Relaxed structures from a DFT study of interstitial F at the 30° Shockley partial in Si (Fd-3m)

They can include metastable forms and reference structures, such as a clean host or a free molecule. Learned potentials proposed many of the starting structures, and made any amorphous part.

The defect in the perfect supercell (FSi576, charge +1), relaxed in r2SCAN:
577
Lattice="20.0042 -18.8602 0 20.0042 18.8602 0 0 0 15.3993" pbc="T T T"
Si 20.004 -16.499 0.001
Si 22.227 -15.717 0.001
Si 22.227 -13.359 0.001
Si 15.563 -13.341 0.001
Si 17.787 -12.563 0
Si 24.45 -12.577 0.001
Si 11.113 -10.206 0
Si 17.785 -10.208 0
Si 24.449 -10.218 0.001
Si 13.337 -9.424 0
Si 20.009 -9.427 0
Si 26.674 -9.436 0.001
Si 13.337 -7.069 0
Si 20.009 -7.071 -0.001
Si 8.888 -6.285 0
Si 15.561 -6.286 0
Si 22.232 -6.285 -0.001
Si 28.909 -6.293 0.007
Si 8.888 -3.93 0
Si 15.561 -3.931 0
Si 22.23 -3.928 0
Si 35.547 -3.922 0.005
Si 4.44 -3.145 -0.001
Si 11.112 -3.147 0
Si 17.785 -3.147 0
Si 24.451 -3.14 0.001
Si 4.441 -0.789 0
Si 11.113 -0.792 0
Si 17.785 -0.791 0
Si 24.45 -0.782 0
Si 37.785 -0.779 0.002
Si 31.103 -0.679 0.026
Si 0.001 0.002 0.001
Si 6.664 -0.008 0
Si 13.337 -0.01 0
Si 20.006 -0.002 0
Si 26.67 0.01 0.002
Si 33.348 0.045 0.012
Si 6.663 2.347 0
Si 13.337 2.345 0.001
Si 20.006 2.355 0
Si 26.671 2.368 0.001
Si 33.344 2.396 0.005
Si 8.887 3.125 0.001
Si 15.562 3.124 0.001
Si 22.227 3.143 0
Si 28.889 3.165 0.004
Si 35.571 3.165 0.003
Si 8.883 5.479 0.003
Si 15.565 5.478 0.004
Si 22.227 5.501 0
Si 28.892 5.519 0.001
Si 11.11 6.249 0.005
Si 17.783 6.276 0.001
Si 24.448 6.29 0
Si 31.117 6.299 0.001
Si 11.107 8.6 0.012
Si 17.784 8.634 0.002
Si 24.448 8.647 0
Si 13.353 9.319 0.029
Si 20.003 9.426 0
Si 26.669 9.435 0
Si 20.002 11.784 0.001
Si 26.669 11.791 0
Si 22.224 12.573 0
Si 22.222 14.929 -0.001
Si 31.079 -3.022 0.068
Si 13.374 11.66 0.069
Si 18.895 -15.711 1.926
Si 18.894 -13.354 1.925
Si 25.559 -13.365 1.926
Si 14.45 -12.561 1.927
Si 21.117 -12.572 1.925
Si 14.449 -10.206 1.926
Si 21.117 -10.215 1.925
Si 27.781 -10.227 1.926
Si 10 -9.424 1.925
Si 16.673 -9.425 1.925
Si 23.34 -9.431 1.925
Si 10 -7.068 1.925
Si 16.673 -7.07 1.925
Si 23.342 -7.074 1.923
Si 30.003 -7.089 1.932
Si 12.225 -6.286 1.925
Si 18.897 -6.287 1.924
Si 25.566 -6.287 1.924
Si 32.217 -6.294 1.918
Si 5.552 -3.929 1.924
Si 12.225 -3.93 1.925
Si 18.897 -3.932 1.924
Si 25.565 -3.929 1.923
Si 32.242 -3.923 1.918
Si 7.776 -3.146 1.925
Si 14.449 -3.148 1.925
Si 21.119 -3.144 1.925
Si 27.789 -3.142 1.923
Si 34.455 -3.127 1.932
Si 1.11 -0.785 1.926
Si 7.776 -0.791 1.925
Si 14.449 -0.792 1.925
Si 21.118 -0.787 1.925
Si 27.783 -0.779 1.924
Si 34.454 -0.768 1.929
Si 3.333 -0.001 1.925
Si 10 -0.01 1.926
Si 16.673 -0.01 1.926
Si 23.339 0.002 1.925
Si 36.678 0.011 1.926
Si 10 2.345 1.927
Si 16.674 2.346 1.927
Si 3.333 2.356 1.925
Si 23.339 2.359 1.925
Si 29.999 2.4 1.937
Si 36.676 2.368 1.926
Si 5.556 3.138 1.925
Si 12.225 3.124 1.928
Si 18.894 3.138 1.926
Si 25.559 3.149 1.926
Si 32.228 3.167 1.932
Si 12.226 5.478 1.932
Si 18.895 5.495 1.926
Si 25.56 5.506 1.925
Si 32.229 5.52 1.928
Si 14.456 6.242 1.938
Si 7.778 6.276 1.926
Si 21.115 6.285 1.925
Si 27.78 6.298 1.927
Si 21.114 8.642 1.925
Si 27.781 8.653 1.926
Si 10 9.413 1.928
Si 16.671 9.424 1.924
Si 23.336 9.431 1.925
Si 16.664 11.787 1.922
Si 23.334 11.788 1.925
Si 18.888 12.573 1.923
Si 25.556 12.576 1.924
Si 18.887 14.932 1.924
Si 21.111 15.718 1.923
Si 29.989 0.053 1.955
Si 14.466 8.589 1.956
Si 22.227 -15.717 3.85
Si 15.56 -13.351 3.85
Si 22.227 -13.36 3.85
Si 17.783 -12.569 3.85
Si 17.784 -10.212 3.85
Si 24.45 -10.219 3.85
Si 20.007 -9.429 3.85
Si 13.337 -7.069 3.85
Si 20.008 -7.073 3.849
Si 8.888 -6.284 3.85
Si 15.561 -6.287 3.85
Si 22.232 -6.287 3.849
Si 8.888 -3.929 3.85
Si 15.562 -3.932 3.85
Si 22.232 -3.93 3.849
Si 28.898 -3.931 3.849
Si 4.441 -3.143 3.849
Si 11.112 -3.147 3.85
Si 17.786 -3.149 3.849
Si 24.454 -3.142 3.85
Si 31.118 -3.142 3.847
Si 4.443 -0.787 3.85
Si 17.786 -0.794 3.849
Si 24.451 -0.785 3.85
Si 31.12 -0.778 3.849
Si 0 0.003 3.85
Si 6.666 -0.004 3.85
Si 20.006 -0.003 3.85
Si 6.666 2.353 3.85
Si 20.006 2.354 3.85
Si 22.227 3.143 3.85
Si 22.227 5.501 3.85
Si 24.448 6.29 3.85
Si 24.447 8.647 3.85
Si 13.335 9.421 3.85
Si 26.668 9.438 3.849
Si 13.336 11.785 3.847
Si 19.999 11.787 3.849
Si 26.668 11.793 3.85
Si 15.556 12.576 3.849
Si 22.221 12.574 3.849
Si 22.222 14.931 3.849
Si 17.781 15.721 3.85
Si 20.004 -16.5 3.85
Si 24.45 -12.576 3.85
Si 11.113 -10.205 3.851
Si 13.337 -9.424 3.85
Si 26.672 -9.435 3.85
Si 26.672 -7.077 3.85
Si 28.893 -6.29 3.853
Si 35.564 -3.927 3.853
Si 11.113 -0.792 3.85
Si 37.786 -0.781 3.85
Si 13.337 -0.011 3.851
Si 26.672 0.003 3.851
Si 33.34 0.013 3.853
Si 13.338 2.344 3.852
Si 26.672 2.363 3.85
Si 33.34 2.37 3.851
Si 8.89 3.135 3.85
Si 15.563 3.123 3.855
Si 28.887 3.167 3.861
Si 35.564 3.152 3.851
Si 8.89 5.492 3.85
Si 15.567 5.476 3.861
Si 28.891 5.521 3.855
Si 11.113 6.274 3.851
Si 17.782 6.281 3.85
Si 31.116 6.3 3.852
Si 11.114 8.631 3.852
Si 17.783 8.641 3.851
Si 20.003 9.429 3.85
Si 18.894 -15.713 5.774
Si 18.894 -13.356 5.774
Si 25.56 -13.363 5.774
Si 14.448 -12.566 5.774
Si 21.117 -12.573 5.774
Si 14.448 -10.21 5.774
Si 21.117 -10.216 5.774
Si 27.783 -10.223 5.774
Si 9.999 -9.422 5.774
Si 16.672 -9.428 5.774
Si 23.34 -9.431 5.774
Si 10 -7.067 5.774
Si 16.674 -7.071 5.774
Si 23.34 -7.074 5.774
Si 30.008 -7.08 5.775
Si 12.225 -6.285 5.774
Si 18.898 -6.288 5.774
Si 25.562 -6.288 5.775
Si 32.227 -6.288 5.775
Si 5.552 -3.928 5.774
Si 12.225 -3.931 5.774
Si 18.898 -3.932 5.774
Si 25.565 -3.93 5.775
Si 32.231 -3.928 5.775
Si 7.776 -3.145 5.774
Si 14.449 -3.149 5.774
Si 21.121 -3.145 5.774
Si 27.786 -3.142 5.775
Si 34.45 -3.136 5.775
Si 1.11 -0.785 5.774
Si 7.777 -0.788 5.774
Si 14.45 -0.794 5.774
Si 21.118 -0.788 5.774
Si 27.785 -0.784 5.774
Si 34.453 -0.778 5.774
Si 3.333 0 5.774
Si 10.001 -0.006 5.774
Si 16.675 -0.015 5.774
Si 23.339 0.001 5.774
Si 30.006 0.005 5.774
Si 36.675 0.007 5.774
Si 16.678 2.338 5.774
Si 3.333 2.357 5.774
Si 10.002 2.35 5.774
Si 23.338 2.358 5.774
Si 30.007 2.367 5.774
Si 36.675 2.364 5.774
Si 5.556 3.14 5.774
Si 12.225 3.132 5.774
Si 18.895 3.139 5.774
Si 25.558 3.147 5.774
Si 32.228 3.155 5.774
Si 12.226 5.489 5.774
Si 18.895 5.497 5.774
Si 25.559 5.505 5.774
Si 32.229 5.512 5.774
Si 7.779 6.28 5.774
Si 14.447 6.277 5.774
Si 21.116 6.286 5.774
Si 27.776 6.305 5.774
Si 14.448 8.638 5.774
Si 21.115 8.643 5.774
Si 27.779 8.659 5.774
Si 10.001 9.422 5.774
Si 16.669 9.428 5.774
Si 23.336 9.432 5.774
Si 16.667 11.786 5.775
Si 23.333 11.789 5.774
Si 18.889 12.575 5.774
Si 25.555 12.576 5.774
Si 18.891 14.932 5.774
Si 21.113 15.718 5.774
Si 20.004 -16.5 7.699
Si 22.227 -15.717 7.699
Si 15.56 -13.351 7.699
Si 22.227 -13.36 7.699
Si 17.783 -12.569 7.699
Si 24.45 -12.576 7.699
Si 11.113 -10.205 7.698
Si 17.784 -10.212 7.699
Si 24.45 -10.219 7.699
Si 13.337 -9.424 7.699
Si 20.007 -9.429 7.699
Si 26.672 -9.435 7.699
Si 13.337 -7.069 7.699
Si 20.008 -7.073 7.7
Si 26.672 -7.077 7.699
Si 8.888 -6.284 7.699
Si 15.561 -6.287 7.699
Si 22.232 -6.287 7.7
Si 28.893 -6.29 7.696
Si 8.888 -3.929 7.699
Si 15.562 -3.931 7.699
Si 22.232 -3.93 7.7
Si 28.898 -3.931 7.701
Si 35.564 -3.926 7.696
Si 4.441 -3.143 7.7
Si 11.112 -3.147 7.699
Si 17.786 -3.149 7.7
Si 24.454 -3.142 7.7
Si 31.118 -3.142 7.703
Si 4.443 -0.787 7.699
Si 11.113 -0.792 7.698
Si 17.786 -0.794 7.7
Si 24.45 -0.785 7.699
Si 31.12 -0.778 7.699
Si 37.786 -0.781 7.699
Si 0 0.003 7.699
Si 6.666 -0.004 7.699
Si 13.337 -0.011 7.698
Si 20.006 -0.003 7.699
Si 26.671 0.004 7.698
Si 33.34 0.013 7.696
Si 13.338 2.344 7.696
Si 6.666 2.353 7.699
Si 20.006 2.354 7.699
Si 26.672 2.363 7.699
Si 33.34 2.37 7.698
Si 8.89 3.135 7.699
Si 15.563 3.122 7.693
Si 22.227 3.143 7.699
Si 28.887 3.168 7.688
Si 35.564 3.152 7.699
Si 8.89 5.492 7.698
Si 15.567 5.475 7.687
Si 22.227 5.501 7.699
Si 28.891 5.521 7.693
Si 11.113 6.274 7.698
Si 17.782 6.281 7.699
Si 24.448 6.29 7.699
Si 31.116 6.3 7.696
Si 11.114 8.631 7.696
Si 17.783 8.641 7.698
Si 24.447 8.647 7.699
Si 13.335 9.421 7.699
Si 20.003 9.429 7.699
Si 26.668 9.438 7.7
Si 13.336 11.785 7.703
Si 19.999 11.787 7.7
Si 26.668 11.793 7.699
Si 15.556 12.576 7.701
Si 22.221 12.574 7.7
Si 22.222 14.931 7.7
Si 17.781 15.721 7.699
Si 18.895 -15.711 9.623
Si 18.894 -13.354 9.624
Si 25.559 -13.365 9.623
Si 14.45 -12.561 9.622
Si 21.117 -12.572 9.623
Si 14.449 -10.206 9.623
Si 21.117 -10.215 9.624
Si 27.781 -10.227 9.623
Si 10 -9.424 9.624
Si 16.673 -9.425 9.624
Si 23.34 -9.431 9.623
Si 10 -7.068 9.624
Si 16.674 -7.07 9.624
Si 23.343 -7.073 9.626
Si 30.003 -7.089 9.617
Si 12.225 -6.286 9.624
Si 18.897 -6.287 9.624
Si 25.566 -6.287 9.625
Si 32.217 -6.294 9.632
Si 5.552 -3.929 9.624
Si 12.225 -3.93 9.624
Si 18.897 -3.932 9.624
Si 25.565 -3.929 9.626
Si 32.241 -3.923 9.632
Si 7.776 -3.146 9.624
Si 14.449 -3.148 9.624
Si 21.119 -3.144 9.624
Si 27.789 -3.142 9.626
Si 34.455 -3.127 9.618
Si 1.11 -0.785 9.623
Si 7.776 -0.791 9.624
Si 14.449 -0.792 9.623
Si 21.118 -0.787 9.624
Si 27.783 -0.779 9.624
Si 34.454 -0.768 9.621
Si 3.333 -0.001 9.624
Si 10 -0.01 9.623
Si 16.673 -0.01 9.623
Si 23.339 0.002 9.623
Si 36.678 0.011 9.623
Si 29.988 0.054 9.593
Si 10 2.345 9.622
Si 16.674 2.346 9.622
Si 3.333 2.356 9.623
Si 23.339 2.359 9.624
Si 29.999 2.401 9.611
Si 36.676 2.368 9.623
Si 5.556 3.138 9.624
Si 12.225 3.124 9.621
Si 18.894 3.138 9.623
Si 25.559 3.149 9.623
Si 32.228 3.167 9.617
Si 12.226 5.478 9.617
Si 18.895 5.495 9.623
Si 25.56 5.506 9.623
Si 32.229 5.521 9.621
Si 14.456 6.241 9.61
Si 7.778 6.276 9.623
Si 21.115 6.285 9.624
Si 27.78 6.298 9.622
Si 14.467 8.588 9.592
Si 21.114 8.642 9.623
Si 27.781 8.653 9.623
Si 10 9.413 9.62
Si 16.671 9.424 9.625
Si 23.336 9.431 9.624
Si 16.663 11.787 9.627
Si 23.334 11.788 9.624
Si 18.888 12.573 9.626
Si 25.556 12.576 9.624
Si 18.887 14.932 9.625
Si 21.111 15.718 9.626
Si 20.004 -16.499 11.548
Si 22.227 -15.717 11.548
Si 22.227 -13.359 11.548
Si 15.563 -13.341 11.547
Si 17.787 -12.563 11.548
Si 24.45 -12.577 11.548
Si 11.113 -10.206 11.549
Si 17.785 -10.208 11.549
Si 24.449 -10.218 11.548
Si 13.337 -9.424 11.549
Si 20.009 -9.427 11.549
Si 26.674 -9.436 11.547
Si 13.337 -7.069 11.549
Si 20.009 -7.071 11.549
Si 8.888 -6.285 11.549
Si 15.561 -6.286 11.549
Si 22.232 -6.285 11.549
Si 28.909 -6.292 11.542
Si 8.888 -3.93 11.549
Si 15.561 -3.931 11.549
Si 22.23 -3.928 11.549
Si 35.546 -3.922 11.544
Si 4.44 -3.145 11.549
Si 11.112 -3.147 11.549
Si 17.785 -3.147 11.549
Si 24.451 -3.14 11.548
Si 31.078 -3.018 11.481
Si 4.441 -0.789 11.549
Si 11.113 -0.792 11.549
Si 17.785 -0.791 11.549
Si 24.45 -0.782 11.549
Si 37.785 -0.78 11.547
Si 31.102 -0.676 11.521
Si 0.001 0.002 11.548
Si 6.664 -0.008 11.549
Si 13.337 -0.01 11.549
Si 20.006 -0.002 11.549
Si 26.67 0.01 11.547
Si 33.348 0.045 11.537
Si 6.663 2.347 11.548
Si 13.337 2.345 11.548
Si 20.006 2.355 11.549
Si 26.671 2.368 11.548
Si 33.344 2.396 11.544
Si 8.887 3.125 11.548
Si 15.562 3.124 11.548
Si 22.227 3.143 11.549
Si 28.889 3.165 11.545
Si 35.571 3.166 11.546
Si 8.883 5.479 11.546
Si 15.565 5.478 11.545
Si 22.227 5.501 11.549
Si 28.892 5.519 11.548
Si 11.11 6.249 11.544
Si 17.783 6.276 11.548
Si 24.448 6.29 11.549
Si 31.117 6.299 11.548
Si 11.107 8.6 11.537
Si 17.784 8.634 11.547
Si 24.448 8.646 11.549
Si 13.353 9.316 11.519
Si 20.004 9.426 11.549
Si 26.669 9.435 11.549
Si 13.374 11.656 11.48
Si 20.002 11.784 11.548
Si 26.669 11.791 11.549
Si 22.224 12.573 11.549
Si 22.222 14.929 11.549
Si 26.678 -7.073 11.551
Si 28.897 -3.922 11.563
Si 15.554 12.567 11.565
Si 17.774 15.717 11.552
Si 18.909 -15.694 13.474
Si 25.546 -13.38 13.474
Si 18.902 -13.341 13.474
Si 14.45 -12.562 13.474
Si 21.124 -12.565 13.474
Si 27.749 -10.267 13.474
Si 14.449 -10.206 13.474
Si 21.121 -10.21 13.474
Si 10.001 -9.424 13.474
Si 16.673 -9.425 13.474
Si 23.344 -9.427 13.474
Si 29.929 -7.193 13.474
Si 10.001 -7.068 13.474
Si 16.673 -7.069 13.474
Si 23.344 -7.071 13.474
Si 32.23 -6.855 13.474
Si 12.225 -6.286 13.474
Si 18.897 -6.286 13.474
Si 25.567 -6.284 13.474
F 32.259 -5.108 13.464
Si 5.552 -3.93 13.474
Si 12.225 -3.93 13.474
Si 18.896 -3.93 13.474
Si 25.559 -3.926 13.474
Si 32.23 -3.36 13.474
Si 7.776 -3.147 13.474
Si 14.449 -3.148 13.474
Si 21.119 -3.143 13.474
Si 27.777 -3.127 13.474
Si 34.53 -3.011 13.475
Si 1.106 -0.788 13.474
Si 7.776 -0.791 13.474
Si 14.449 -0.792 13.474
Si 21.117 -0.786 13.474
Si 27.78 -0.769 13.474
Si 34.487 -0.671 13.474
Si 3.329 -0.006 13.474
Si 10 -0.01 13.474
Si 16.673 -0.01 13.474
Si 23.339 0.003 13.474
Si 29.993 0.044 13.474
Si 36.713 0.056 13.474
Si 3.327 2.35 13.474
Si 10 2.346 13.474
Si 16.674 2.345 13.474
Si 23.338 2.36 13.474
Si 30.001 2.395 13.474
Si 36.692 2.402 13.474
Si 5.549 3.127 13.474
Si 12.224 3.125 13.474
Si 18.894 3.137 13.474
Si 25.559 3.149 13.474
Si 32.229 3.165 13.474
Si 12.225 5.48 13.474
Si 18.895 5.495 13.474
Si 25.56 5.507 13.474
Si 32.23 5.519 13.474
Si 7.764 6.246 13.474
Si 14.453 6.248 13.474
Si 21.115 6.284 13.474
Si 27.78 6.298 13.474
Si 14.461 8.6 13.474
Si 21.115 8.642 13.474
Si 27.781 8.653 13.474
Si 9.972 9.324 13.474
Si 16.673 9.413 13.474
Si 23.336 9.43 13.474
Si 16.676 11.771 13.474
Si 23.335 11.787 13.474
Si 18.893 12.571 13.474
Si 25.557 12.574 13.474
Si 18.886 14.928 13.474
Si 21.11 15.715 13.474
Si 26.678 -7.073 15.397
Si 28.896 -3.923 15.385
Si 15.555 12.567 15.384
Si 17.774 15.718 15.397
